Relaxed structures from a DFT study of the 180° domain wall on (10-10) in wurtzite Al0.500Mg0.250Ti0.250N

They can include metastable forms and reference structures, such as a clean host or a free molecule. Learned potentials proposed many of the starting structures, and made any amorphous part.

The alloy with the wall at one place (54 Al, 27 Mg, 108 N and 27 Ti atoms), relaxed in r2SCAN+rVV10:
216
Lattice="9.9643 0 0.0085 0 9.7019 -0.0044 0.0209 1.607 25.2674" pbc="T T T"
N 2.548 5.448 0.903
N 7.621 5.548 0.904
Mg 4.79 5.637 0.938
N 2.807 2.316 0.97
Ti 4.748 2.285 0.978
Al 9.689 2.306 0.994
N 7.671 2.355 1.032
Mg 9.816 5.584 0.99
Al 4.696 8.736 0.971
N 7.704 8.795 0.966
Al 9.686 8.772 0.978
N 2.865 8.881 1.041
N 0.28 0.71 1.684
Al 2.173 0.637 1.828
Al 7.177 4.029 1.847
N 5.341 7.281 1.841
N 5.297 0.69 1.917
Ti 7.224 0.651 1.899
Ti 2.2 3.927 1.905
N 5.267 3.881 1.921
Al 7.172 7.147 1.872
Mg 2.183 7.246 1.95
N 0.146 7.309 1.943
N 0.296 3.777 1.966
N 2.736 0.674 3.674
Mg 9.78 0.668 3.689
N 7.685 4.014 3.689
Al 9.639 7.132 3.706
Mg 4.734 7.223 3.739
Al 4.648 0.648 3.76
N 7.667 0.631 3.756
Ti 4.737 3.974 3.787
Al 9.65 3.963 3.769
N 2.829 4.066 3.769
N 7.698 7.153 3.751
N 2.704 7.158 3.965
N 0.261 5.54 4.517
N 5.303 2.282 4.644
Ti 7.38 2.318 4.638
Mg 2.087 2.339 4.72
N 9.945 2.399 4.721
Al 7.171 5.603 4.684
N 0.292 8.659 4.696
Al 7.105 8.716 4.689
Ti 2.236 8.761 4.719
N 5.274 8.922 4.683
N 5.279 5.473 4.769
Al 2.123 5.595 4.751
N 7.699 2.378 6.508
Al 9.659 2.372 6.547
Mg 9.714 5.535 6.518
N 7.617 5.566 6.531
N 7.755 8.632 6.484
Ti 9.712 8.74 6.542
Ti 4.693 2.31 6.569
N 2.705 5.533 6.6
Al 4.617 5.572 6.562
N 2.585 8.823 6.641
Mg 4.668 8.752 6.572
N 2.796 2.324 6.698
N 0.26 3.827 7.428
N 5.258 3.953 7.367
N 0.313 7.261 7.437
Mg 7.232 0.639 7.507
Al 2.165 0.727 7.521
N 0.221 0.766 7.477
Ti 7.19 3.978 7.46
Al 7.088 7.142 7.458
Al 2.178 7.161 7.517
N 5.177 0.792 7.571
Al 2.104 3.944 7.558
N 5.207 7.041 7.556
Al 4.649 7.126 9.339
N 7.573 7.218 9.299
N 2.675 0.708 9.392
Ti 4.654 0.728 9.383
Ti 9.683 0.715 9.428
N 2.616 3.939 9.388
N 7.539 3.933 9.359
Mg 4.675 3.963 9.389
Mg 9.722 3.956 9.375
N 2.743 7.173 9.362
Mg 9.661 7.192 9.366
N 7.76 0.695 9.514
N 5.28 2.203 10.256
Al 7.154 2.317 10.335
Al 2.123 2.372 10.292
Al 2.074 5.545 10.283
N 0.261 5.603 10.295
Ti 7.176 5.611 10.286
Al 2.16 8.74 10.257
N 5.224 8.753 10.276
Al 7.156 8.774 10.255
N 0.239 2.21 10.383
N 5.264 5.69 10.408
N 0.298 8.889 10.396
N 7.725 8.703 12.048
N 2.631 2.326 12.125
N 7.723 2.459 12.107
N 2.726 5.563 12.149
N 2.724 8.698 12.12
Mg 4.681 2.365 12.181
Al 9.622 2.371 12.199
Al 4.632 5.543 12.202
Mg 9.708 5.521 12.181
N 7.614 5.573 12.179
Ti 4.677 8.728 12.168
Al 9.65 8.812 12.179
N 0.287 3.829 13.035
Al 2.119 3.944 13.038
Al 2.046 7.104 13.015
Ti 2.189 10.446 13.04
Mg 7.283 10.438 13.045
N 5.242 4.045 13.097
Al 7.134 3.95 13.055
N 5.295 7.157 13.103
Ti 7.337 7.183 13.09
N 0.126 7.311 13.141
N 5.054 10.268 13.116
N 0.183 10.405 13.101
N 2.455 3.928 14.922
N 2.226 7.102 14.879
N 2.317 10.554 14.914
Mg 0.237 3.893 15.01
Al 5.288 3.987 14.956
N 7.247 4.034 14.951
Al 0.313 7.233 15
Al 5.339 7.169 15.008
Ti 5.288 10.386 15.02
N 7.27 7.268 15.069
N 7.131 10.309 15.075
Al 0.346 10.46 15.05
Ti 2.848 5.544 15.827
N 4.804 5.599 15.776
N 9.636 5.696 15.827
Al 2.829 2.39 15.901
N 4.787 2.365 15.917
Ti 7.814 5.563 15.925
N 4.814 8.722 15.921
Mg 2.738 8.785 15.86
N 9.776 8.835 15.926
Al 7.881 8.854 15.928
N 9.806 2.2 16.023
Mg 7.798 2.328 15.984
N 2.392 5.466 17.648
N 2.261 2.342 17.74
Al 0.329 2.315 17.779
Al 5.358 2.391 17.783
Mg 0.308 5.528 17.775
Mg 5.258 5.482 17.776
Ti 5.328 8.823 17.771
Al 0.324 8.856 17.782
N 2.213 8.896 17.806
N 7.288 8.882 17.776
N 7.399 5.512 17.863
N 7.209 2.316 17.967
N 4.688 3.806 18.653
Al 2.854 3.947 18.682
Mg 2.797 7.155 18.705
Ti 7.806 7.192 18.727
N 4.961 7.294 18.738
N 9.645 7.322 18.681
Ti 2.743 10.424 18.697
N 4.744 10.439 18.673
N 9.772 10.411 18.742
N 9.745 3.813 18.758
Al 7.893 3.862 18.772
Al 7.88 10.484 18.757
Al 0.384 3.87 20.526
Mg 5.314 3.882 20.532
N 2.261 4.065 20.467
N 2.286 10.298 20.545
N 7.392 3.915 20.633
Mg 0.426 7.187 20.605
Ti 5.186 7.188 20.644
N 7.252 7.222 20.65
Al 0.361 10.428 20.569
Ti 5.311 10.446 20.627
N 7.274 10.387 20.607
N 2.506 7.184 20.706
N 9.784 2.292 21.406
N 4.776 5.605 21.441
Al 7.927 2.303 21.504
Mg 2.788 2.378 21.536
Al 2.86 5.527 21.455
Ti 7.852 5.51 21.524
Al 2.838 8.787 21.526
N 9.71 8.916 21.532
N 4.913 2.195 21.626
N 9.737 5.416 21.565
Al 7.85 8.823 21.56
N 4.794 8.87 21.631
N 2.222 8.767 23.306
Al 5.396 2.242 23.434
Mg 0.37 2.309 23.402
N 7.359 2.293 23.366
Al 0.392 5.506 23.354
N 2.328 5.473 23.352
Mg 5.293 5.584 23.386
N 7.364 5.582 23.407
N 7.305 8.734 23.385
Ti 0.306 8.804 23.358
N 2.347 2.438 23.451
Al 5.397 8.833 23.472
N 9.823 7.12 24.157
N 4.636 7.303 24.186
Al 2.917 3.89 24.255
Ti 7.804 3.951 24.315
Ti 2.787 7.168 24.259
Al 7.912 7.18 24.317
Al 7.766 10.351 24.311
Mg 2.869 10.468 24.319
N 4.918 3.833 24.368
N 9.675 4.071 24.384
N 9.686 10.287 24.368
N 5.074 10.401 24.373

The alloy with the wall at one place (54 Al, 27 Mg, 108 N and 27 Ti atoms), relaxed in r2SCAN+rVV10:
216
Lattice="9.9643 0 -0.0017 0 9.7019 -0.0069 -0.005 1.6007 25.2768" pbc="T T T"
N 2.781 2.307 0.839
Al 4.655 2.317 0.947
N 7.719 5.485 0.948
N 2.641 8.762 0.935
Al 4.63 8.835 0.926
N 7.604 8.925 0.876
N 7.646 2.386 1.018
Al 9.628 2.432 1.004
Ti 4.688 5.612 0.954
Al 9.616 5.569 1.02
N 2.768 5.708 0.952
Mg 9.756 8.765 0.954
N 5.194 0.735 1.748
N 0.278 0.875 1.737
Ti 2.138 0.746 1.811
Ti 7.113 0.682 1.847
N 5.22 3.91 1.848
N 5.093 7.227 1.841
N 0.13 3.979 1.902
Mg 2.152 3.951 1.852
Al 7.169 4.022 1.855
Al 2.108 7.224 1.915
Mg 7.218 7.195 1.894
N 0.256 7.054 2
N 2.538 0.639 3.654
Mg 9.75 0.632 3.696
Al 9.588 4.038 3.682
N 7.623 4.062 3.704
N 2.737 7.198 3.743
Al 4.647 7.25 3.702
Mg 4.652 0.67 3.765
N 7.584 0.652 3.771
N 2.839 4.039 3.802
Ti 4.739 3.953 3.775
Al 9.64 7.17 3.787
N 7.775 7.153 3.888
N 9.738 2.458 4.629
N 5.23 5.63 4.644
N 5.292 8.665 4.591
Mg 2.03 2.319 4.698
Ti 7.662 2.34 4.67
N 0.27 5.519 4.694
Ti 2.215 5.587 4.697
Al 7.172 5.626 4.689
N 0.242 8.664 4.719
Al 7.115 8.709 4.679
Al 2.108 8.818 4.705
N 5.247 2.443 4.752
N 2.663 8.915 6.45
N 2.847 5.465 6.534
N 7.655 5.495 6.534
Al 9.619 5.579 6.542
Mg 4.659 8.739 6.49
Al 9.674 8.714 6.512
N 7.682 8.751 6.543
Ti 4.678 2.316 6.579
N 7.612 2.367 6.617
Ti 4.758 5.572 6.578
N 2.73 2.308 6.682
Mg 9.736 2.336 6.654
N 5.348 0.756 7.416
N 0.069 7.133 7.367
N 0.189 0.552 7.516
Al 2.103 0.626 7.461
Ti 7.216 0.688 7.456
Al 2.197 3.935 7.518
N 5.233 3.956 7.549
Al 7.144 3.958 7.513
N 0.317 4.107 7.51
Al 7.237 7.129 7.477
Mg 2.128 7.255 7.488
N 5.3 7.053 7.581
N 2.604 0.636 9.328
Al 9.702 0.645 9.315
N 2.779 3.854 9.293
N 7.699 3.94 9.325
Ti 9.681 3.975 9.347
Mg 9.724 7.128 9.349
Mg 4.674 0.693 9.358
N 7.733 0.717 9.369
Al 4.661 3.916 9.432
Al 4.626 7.118 9.378
N 7.617 7.13 9.357
N 2.795 7.309 9.407
N 0.259 2.28 10.094
Ti 2.193 2.268 10.221
N 5.299 2.39 10.186
Al 7.132 5.517 10.242
Al 2.1 8.764 10.249
Al 7.139 2.346 10.288
N 5.2 5.539 10.255
Mg 2.271 5.584 10.305
N 5.356 8.659 10.309
Ti 7.305 8.738 10.264
N 0.105 5.414 10.383
N 0.145 8.873 10.373
N 2.288 2.198 12.124
Mg 0.07 2.328 12.197
N 7.514 2.301 12.155
Mg 5.254 2.384 12.184
Al 0.363 5.524 12.244
Al 5.242 5.469 12.171
N 7.227 5.515 12.155
N 2.298 8.742 12.199
Al 0.307 8.767 12.218
Ti 5.203 8.75 12.205
N 2.192 5.67 12.287
N 7.179 8.825 12.27
N 9.595 7.172 12.957
Al 7.833 3.921 13.146
N 4.773 4.027 13.071
Al 2.8 7.118 13.127
N 4.796 7.134 13.107
Ti 7.753 7.09 13.077
Ti 2.676 10.406 13.134
Al 7.887 10.451 13.107
Mg 2.783 3.969 13.151
N 9.713 4.073 13.206
N 9.738 10.222 13.219
N 4.657 10.33 13.163
N 2.306 7.124 14.923
N 7.209 10.455 14.942
Al 0.306 3.903 14.984
N 7.322 3.93 14.967
Mg 5.27 3.964 14.959
Al 5.268 7.095 14.978
N 7.248 7.091 14.999
Mg 0.269 7.152 14.953
Al 0.297 10.443 15.006
Ti 5.244 10.44 15.009
N 2.213 10.526 14.999
N 2.211 3.9 15.176
N 9.676 2.303 15.776
Al 7.834 2.405 15.888
Al 7.834 5.43 15.945
Ti 2.757 5.575 15.931
N 4.622 5.663 15.902
N 4.896 8.754 15.857
Ti 7.753 8.794 15.899
N 4.701 2.221 16.001
Al 2.776 2.335 16.025
N 9.742 5.454 15.966
Mg 2.738 8.792 15.956
N 9.639 8.886 16.014
Mg 0.296 2.316 17.741
N 7.229 2.35 17.749
N 7.319 5.467 17.705
N 7.152 8.827 17.721
Al 5.285 2.331 17.804
Ti 0.242 5.525 17.814
Mg 5.287 5.487 17.801
Al 0.352 8.809 17.831
Ti 5.203 8.786 17.782
N 2.347 2.285 17.852
N 2.257 5.542 17.917
N 2.244 8.795 17.952
N 4.763 10.391 18.596
Al 7.781 3.974 18.67
N 9.656 4.015 18.694
Mg 7.75 7.115 18.734
N 9.603 10.297 18.673
Ti 7.777 10.416 18.715
N 4.73 3.794 18.802
Al 2.845 3.85 18.791
Al 2.737 7.184 18.788
N 4.67 7.242 18.792
N 9.821 7.223 18.758
Al 2.818 10.422 18.766
N 7.212 4.006 20.529
Mg 0.304 3.935 20.617
N 2.356 3.898 20.616
Al 5.287 3.877 20.572
Ti 5.276 7.173 20.632
N 7.305 10.34 20.575
Mg 0.324 10.422 20.623
N 2.442 10.428 20.624
Mg 5.187 10.398 20.623
N 2.246 7.129 20.665
Ti 0.281 7.16 20.654
N 7.204 7.182 20.73
Ti 7.721 2.32 21.517
N 9.492 2.344 21.538
Al 2.781 5.466 21.49
N 4.7 5.488 21.502
Al 7.779 5.547 21.497
N 4.665 8.638 21.509
Al 2.812 8.809 21.507
Al 2.908 2.337 21.551
N 4.828 2.424 21.64
N 9.737 8.677 21.608
Al 7.816 8.79 21.592
N 9.66 5.642 21.67
N 2.281 5.456 23.348
N 7.121 5.476 23.293
N 7.296 8.898 23.334
Mg 0.285 2.324 23.431
N 2.336 2.34 23.36
Al 5.291 2.281 23.435
Ti 5.212 5.531 23.375
Al 0.34 5.559 23.441
Al 0.318 8.803 23.429
N 2.278 8.839 23.353
Mg 5.295 8.851 23.433
N 7.225 2.307 23.473
Mg 7.808 7.214 24.249
Al 2.836 3.865 24.25
N 4.834 3.932 24.324
Ti 7.715 3.955 24.343
N 4.595 7.077 24.328
Ti 2.494 7.192 24.321
N 9.736 10.296 24.252
Al 7.885 10.356 24.28
Al 2.781 10.467 24.275
N 9.603 4.107 24.376
N 0.198 7.162 24.418
N 4.664 10.52 24.361

The alloy with the wall at one place (54 Al, 27 Mg, 108 N and 27 Ti atoms), relaxed in r2SCAN+rVV10:
216
Lattice="9.9643 0 0 0 9.7019 0 -0.0094 1.5828 25.2779" pbc="T T T"
N 2.778 2.308 0.838
Al 4.653 2.32 0.946
N 7.718 5.487 0.95
N 2.639 8.765 0.934
Al 4.629 8.838 0.926
N 7.603 8.927 0.877
N 7.645 2.389 1.015
Al 9.627 2.434 1.008
Ti 4.686 5.613 0.952
Al 9.615 5.57 1.025
N 2.766 5.709 0.952
Mg 9.753 8.769 0.957
N 5.19 0.739 1.748
N 0.276 0.877 1.741
Ti 2.137 0.749 1.813
Ti 7.109 0.686 1.844
N 5.217 3.913 1.846
N 5.093 7.228 1.837
N 0.127 3.98 1.907
Mg 2.15 3.951 1.853
Al 7.166 4.023 1.853
Al 2.104 7.226 1.911
Mg 7.218 7.197 1.898
N 0.252 7.058 2.003
N 2.536 0.646 3.658
Mg 9.743 0.632 3.7
Al 9.581 4.034 3.689
N 7.616 4.059 3.702
N 2.734 7.2 3.734
Al 4.643 7.251 3.697
Mg 4.651 0.68 3.768
N 7.579 0.657 3.765
N 2.835 4.03 3.803
Ti 4.738 3.956 3.776
Al 9.635 7.171 3.793
N 7.771 7.155 3.898
N 9.727 2.455 4.644
N 5.214 5.634 4.644
N 5.281 8.671 4.58
Mg 2.012 2.32 4.702
Ti 7.645 2.339 4.676
N 0.272 5.524 4.692
Ti 2.221 5.586 4.687
Al 7.151 5.623 4.686
N 0.248 8.662 4.731
Al 7.1 8.716 4.677
Al 2.115 8.816 4.694
N 5.256 2.453 4.754
N 2.672 8.887 6.439
N 2.825 5.478 6.529
N 7.643 5.451 6.513
Al 9.574 5.537 6.51
Mg 4.678 8.713 6.492
N 7.672 8.806 6.524
Al 9.64 8.755 6.509
Ti 4.674 2.334 6.583
N 7.604 2.359 6.633
Ti 4.78 5.593 6.606
N 2.728 2.31 6.694
Mg 9.704 2.303 6.68
Al 2.14 0.612 7.431
N 5.303 0.763 7.379
N 9.735 7.131 7.397
Mg 2.082 7.242 7.442
N 0.218 0.537 7.531
Ti 7.188 0.694 7.474
Al 2.172 3.947 7.456
Al 7.165 3.949 7.515
N 0.268 4.089 7.461
N 5.372 7.053 7.544
Al 7.561 7.131 7.484
N 5.221 3.959 7.557
N 2.216 3.893 9.341
N 2.332 0.63 9.383
Al 0.353 0.651 9.382
Mg 5.119 0.681 9.396
N 7.298 0.716 9.424
N 7.292 3.906 9.407
Ti 0.287 3.957 9.384
Mg 0.218 7.15 9.42
Al 5.366 7.088 9.411
N 7.354 7.147 9.437
N 2.232 7.267 9.387
Al 5.341 3.967 9.485
N 9.758 2.268 10.127
N 4.654 2.429 10.223
Ti 2.795 2.314 10.276
Al 7.878 2.325 10.308
Al 7.795 5.49 10.347
Mg 2.827 5.637 10.33
N 4.931 5.553 10.32
Al 2.799 8.69 10.268
Ti 7.784 8.82 10.33
N 9.657 5.416 10.428
N 4.762 8.626 10.367
N 9.646 8.938 10.438
N 2.285 2.205 12.12
Mg 0.184 2.334 12.202
N 7.49 2.302 12.159
Mg 5.353 2.388 12.153
Al 0.36 5.525 12.21
Al 5.297 5.476 12.162
N 7.248 5.527 12.182
N 2.178 5.663 12.234
N 2.281 8.744 12.173
Al 0.338 8.772 12.202
Ti 5.203 8.75 12.191
N 7.178 8.845 12.241
N 9.601 7.183 12.952
Mg 2.817 3.981 13.141
N 4.817 4.022 13.056
Al 2.794 7.104 13.108
N 4.803 7.137 13.116
Ti 7.756 7.116 13.09
N 4.656 10.337 13.148
Ti 2.68 10.41 13.131
Al 7.91 10.455 13.113
Al 7.851 3.921 13.166
N 9.732 4.071 13.204
N 9.765 10.23 13.221
N 2.312 7.118 14.908
Mg 0.275 7.152 14.946
N 7.22 10.457 14.939
Al 0.322 3.906 14.979
N 7.336 3.931 14.978
Mg 5.284 3.966 14.955
Al 5.271 7.101 14.976
N 7.257 7.099 15.007
Al 0.311 10.445 15.008
Ti 5.25 10.443 14.998
N 2.226 10.528 14.997
N 2.229 3.903 15.166
N 9.69 2.306 15.779
Al 7.848 2.405 15.894
Al 7.846 5.433 15.949
Ti 2.765 5.576 15.928
N 4.63 5.666 15.9
Mg 2.745 8.788 15.948
N 4.901 8.761 15.856
Ti 7.763 8.801 15.903
N 4.714 2.222 15.997
Al 2.79 2.338 16.022
N 9.754 5.456 15.967
N 9.65 8.888 16.015
Mg 0.306 2.319 17.742
N 7.327 5.47 17.707
N 7.158 8.831 17.723
N 2.357 2.288 17.848
Al 5.293 2.333 17.802
N 7.237 2.352 17.751
Ti 0.25 5.528 17.814
Mg 5.295 5.49 17.8
Al 0.36 8.811 17.831
Ti 5.208 8.79 17.781
N 2.264 5.544 17.914
N 2.253 8.796 17.947
N 4.769 10.395 18.596
Al 7.789 3.977 18.672
N 9.663 4.018 18.696
Mg 7.756 7.118 18.735
N 9.611 10.299 18.675
Ti 7.785 10.419 18.717
N 4.738 3.797 18.8
Al 2.853 3.853 18.788
Al 2.744 7.186 18.786
N 4.676 7.245 18.79
N 9.828 7.226 18.76
Al 2.825 10.424 18.763
N 7.216 4.008 20.53
Mg 0.309 3.938 20.618
N 2.361 3.901 20.614
Al 5.292 3.879 20.571
Ti 5.28 7.176 20.631
N 7.31 10.342 20.576
Mg 0.328 10.424 20.624
N 2.447 10.43 20.621
Mg 5.192 10.4 20.622
N 2.251 7.132 20.664
Ti 0.285 7.162 20.654
N 7.208 7.185 20.731
Al 2.912 2.339 21.549
Ti 7.725 2.322 21.517
N 9.496 2.346 21.54
Al 2.785 5.469 21.489
N 4.704 5.491 21.501
Al 7.783 5.55 21.497
N 4.668 8.641 21.508
Al 2.816 8.811 21.506
N 4.832 2.427 21.639
N 9.74 8.679 21.611
Al 7.819 8.792 21.593
N 9.664 5.645 21.672
N 2.282 5.458 23.346
N 7.123 5.479 23.293
N 7.298 8.899 23.334
Mg 0.287 2.326 23.432
N 2.337 2.342 23.358
Al 5.292 2.283 23.435
Ti 5.213 5.533 23.374
Al 0.342 5.561 23.441
Al 0.319 8.806 23.43
N 2.279 8.841 23.352
Mg 5.296 8.854 23.434
N 7.226 2.309 23.473
Al 2.836 3.867 24.248
N 4.833 3.934 24.323
Ti 7.717 3.957 24.341
N 4.595 7.079 24.327
Ti 2.493 7.193 24.32
Mg 7.808 7.216 24.251
N 9.737 10.299 24.254
Al 7.885 10.358 24.28
Al 2.781 10.469 24.274
N 9.606 4.109 24.379
N 0.199 7.163 24.421
N 4.664 10.522 24.361

The alloy with the wall at one place (54 Al, 27 Mg, 108 N and 27 Ti atoms), relaxed in r2SCAN+rVV10:
216
Lattice="9.9643 0 0 0 9.7019 0 -0.0094 1.5828 25.2779" pbc="T T T"
N 2.789 2.311 0.842
N 2.648 8.767 0.938
Al 4.638 8.84 0.931
N 7.613 8.93 0.881
Al 4.663 2.321 0.951
N 7.654 2.392 1.023
Al 9.635 2.438 1.012
N 7.727 5.491 0.952
Ti 4.695 5.617 0.958
Al 9.624 5.574 1.027
N 2.776 5.713 0.956
Mg 9.763 8.77 0.962
N 0.284 0.88 1.742
N 5.201 0.74 1.752
Ti 2.145 0.751 1.815
N 5.1 7.232 1.846
Ti 7.12 0.687 1.852
N 5.227 3.915 1.852
N 0.136 3.985 1.908
Mg 2.159 3.955 1.855
Al 7.176 4.028 1.86
Al 2.115 7.229 1.92
Mg 7.225 7.2 1.901
N 0.263 7.058 2.006
N 2.545 0.646 3.656
Mg 9.751 0.64 3.702
Al 9.591 4.044 3.69
N 7.625 4.069 3.711
N 2.741 7.206 3.746
Al 4.651 7.257 3.706
Mg 4.659 0.677 3.769
N 7.586 0.659 3.776
N 2.844 4.045 3.804
Ti 4.745 3.96 3.778
Al 9.643 7.177 3.796
N 7.779 7.16 3.894
N 9.74 2.464 4.635
N 5.234 5.638 4.647
N 5.295 8.672 4.596
Mg 2.034 2.326 4.7
Ti 7.658 2.348 4.678
N 0.271 5.525 4.702
Ti 2.217 5.593 4.698
Al 7.176 5.634 4.698
N 0.244 8.673 4.724
Al 7.118 8.716 4.688
Al 2.11 8.827 4.708
N 5.253 2.451 4.756
N 2.848 5.473 6.533
N 7.655 5.505 6.545
Mg 4.658 8.748 6.493
Al 9.671 8.725 6.52
N 2.66 8.926 6.452
Ti 4.683 2.326 6.583
N 7.612 2.38 6.626
Ti 4.76 5.587 6.579
Al 9.616 5.586 6.551
N 7.682 8.76 6.55
N 2.734 2.318 6.682
Mg 9.733 2.345 6.656
N 5.354 0.763 7.413
N 0.062 7.143 7.372
N 0.181 0.567 7.525
Al 2.099 0.638 7.463
Ti 7.224 0.697 7.468
Al 2.197 3.945 7.519
N 5.236 3.973 7.548
Al 7.148 3.97 7.528
N 0.314 4.11 7.521
Al 7.243 7.139 7.495
Mg 2.122 7.262 7.485
N 5.302 7.064 7.59
N 2.604 0.653 9.321
Mg 4.666 0.698 9.342
Al 9.707 0.657 9.334
N 2.772 3.868 9.294
N 7.698 3.95 9.348
N 7.721 0.72 9.387
Al 4.66 3.943 9.417
Ti 9.683 3.968 9.356
Al 4.614 7.114 9.379
N 7.615 7.145 9.38
Mg 9.733 7.149 9.358
N 2.781 7.304 9.395
N 0.261 2.287 10.148
Ti 2.196 2.28 10.225
N 5.264 2.404 10.168
Al 7.087 2.357 10.312
Al 7.111 5.529 10.282
Mg 2.226 5.595 10.329
N 5.216 5.551 10.287
Ti 7.236 8.748 10.282
Al 2.119 8.771 10.251
N 0.152 5.415 10.378
N 5.319 8.668 10.351
N 0.221 8.892 10.371
N 2.62 2.193 12.089
N 7.592 2.298 12.138
Mg 4.716 2.371 12.092
N 7.702 5.504 12.119
Al 9.692 8.785 12.146
Mg 9.689 2.349 12.225
Al 4.652 5.517 12.151
Al 9.669 5.471 12.19
N 2.844 5.701 12.227
N 2.749 8.722 12.157
Ti 4.687 8.686 12.167
N 7.729 8.834 12.199
N 0.092 7.156 12.929
N 5.245 4.038 13.005
Al 2.062 7.094 13.049
Al 7.147 10.459 13.025
Al 7.101 3.894 13.085
Mg 2.286 3.992 13.111
N 5.403 7.135 13.085
Ti 7.384 7.102 13.078
N 5.191 10.274 13.077
Ti 2.188 10.38 13.101
N 0.2 4.045 13.179
N 0.279 10.243 13.171
N 2.243 7.104 14.908
Al 0.334 3.893 14.991
N 7.315 3.923 14.967
Mg 5.198 3.969 14.994
Mg 0.177 7.133 14.986
Al 5.339 7.103 14.995
N 7.359 7.098 15.043
Ti 5.216 10.415 15.016
N 2.319 10.527 15.019
N 7.209 10.453 14.964
Al 0.353 10.442 15.053
N 2.287 3.9 15.207
N 9.699 2.296 15.777
Al 7.851 2.4 15.862
Ti 2.768 5.596 15.915
N 4.644 5.697 15.891
Mg 2.75 8.749 15.935
N 4.903 8.731 15.856
Ti 7.782 8.823 15.911
N 4.736 2.225 16.009
Al 2.827 2.333 16.048
Al 7.853 5.394 15.954
N 9.751 5.413 15.99
N 9.668 8.912 16.02
Mg 0.312 2.317 17.75
N 7.26 2.345 17.748
N 7.329 5.458 17.711
N 7.167 8.829 17.728
Al 5.319 2.329 17.808
Ti 0.268 5.516 17.823
Mg 5.299 5.487 17.799
Al 0.38 8.809 17.84
Ti 5.217 8.782 17.789
N 2.363 2.282 17.862
N 2.282 5.541 17.917
N 2.271 8.789 17.946
N 4.782 10.389 18.598
Al 7.799 3.97 18.676
N 9.675 4.013 18.709
Mg 7.767 7.109 18.732
N 9.626 10.294 18.681
Ti 7.799 10.416 18.721
Al 2.865 3.85 18.792
N 4.75 3.791 18.802
Al 2.755 7.18 18.791
N 4.688 7.241 18.797
N 9.84 7.222 18.757
Al 2.837 10.418 18.767
N 7.227 4.005 20.536
Mg 0.322 3.934 20.628
N 2.375 3.899 20.619
Al 5.303 3.876 20.575
Ti 5.295 7.172 20.637
N 7.321 10.341 20.579
Mg 0.342 10.422 20.63
N 2.461 10.425 20.626
Mg 5.203 10.398 20.627
N 2.259 7.129 20.668
Ti 0.294 7.16 20.655
N 7.222 7.182 20.732
Ti 7.736 2.32 21.523
N 9.507 2.343 21.547
Al 2.796 5.467 21.494
N 4.716 5.489 21.505
Al 7.794 5.547 21.501
N 4.681 8.637 21.513
Al 2.828 8.807 21.511
Al 2.924 2.336 21.553
N 4.843 2.424 21.643
N 9.752 8.676 21.614
Al 7.83 8.791 21.595
N 9.675 5.644 21.676
N 7.133 5.479 23.296
N 7.309 8.899 23.337
Mg 0.297 2.326 23.439
N 2.348 2.342 23.362
Al 5.303 2.283 23.439
N 2.293 5.458 23.351
Ti 5.223 5.533 23.379
Al 0.352 5.561 23.446
Al 0.329 8.805 23.434
N 2.29 8.84 23.357
Mg 5.307 8.853 23.438
N 7.237 2.309 23.478
Al 2.847 3.867 24.253
N 4.845 3.934 24.327
Ti 7.725 3.957 24.348
N 4.606 7.079 24.332
Ti 2.504 7.194 24.326
Mg 7.818 7.216 24.254
N 9.747 10.298 24.259
Al 7.895 10.358 24.285
Al 2.791 10.469 24.278
N 9.614 4.11 24.383
N 0.209 7.164 24.424
N 4.675 10.522 24.366
